Relaxed point defects in La3Si5Mn (P-62m)

Each is one defect in a periodic cell, named by the atoms that it adds and removes. Nearby atoms may have rearranged, and its site needn't be the most stable one. Unless it was free, the lattice is the bulk crystal's, which may come from another functional.

One Mn vacancy (La18Mn5Si30, net moment 13.5 μB), relaxed in r2SCAN:
53
Lattice="3.5809 -6.2023 8.8717 -7.1618 0 8.8717 0 0 -26.6152" pbc="T T T"
La 1.203 -2.084 -22.185
La -2.406 0 -22.185
Si 2.398 -4.153 -19.977
Si -1.181 -2.046 -19.966
Si -4.796 0 -19.977
Mn 0 0 -19.914
La 1.227 -2.125 -17.732
La -2.453 0 -17.732
Si 2.409 -4.173 -15.527
Si 0.018 -4.137 -15.522
Si -3.592 -2.053 -15.522
Si -1.181 -2.046 -15.527
Si -4.818 0 -15.527
Mn 0 0 -15.527
La -2.36 -4.087 -13.311
La 1.225 -2.122 -13.315
La -2.45 0 -13.315
Si 2.4 -4.157 -11.094
Si 0.001 -4.138 -11.085
Si -3.584 -2.068 -11.085
Si -1.185 -2.052 -11.074
Si -4.8 0 -11.094
Mn 0 0 -11.098
La -2.379 -4.12 -8.868
La 1.218 -2.11 -8.861
La -2.436 0 -8.861
Si 2.399 -4.156 -6.655
Si -0.011 -4.15 -6.65
Si -3.588 -2.084 -6.65
Si -1.185 -2.053 -6.653
Si -4.799 0 -6.655
Mn 0 0 -6.646
La -2.378 -4.118 -4.441
La 1.221 -2.115 -4.439
La -2.443 0 -4.439
Mn 0 0 -2.257
Si 2.396 -4.15 -2.202
Si -0.003 -4.134 -2.214
Si -3.579 -2.07 -2.214
Si -1.183 -2.049 -2.234
Si -4.793 0 -2.202
La -2.354 -4.078 0.011
La 1.202 -2.083 0.004
La -2.405 0 0.004
Si -0.007 -4.118 2.222
Si 2.396 -4.15 2.219
Si -3.563 -2.066 2.222
Si -1.172 -2.03 2.216
Si -4.792 0 2.219
La -2.356 -4.081 4.428
Si 0.002 -4.132 6.658
Si -3.58 -2.065 6.658
La -2.363 -4.093 8.882
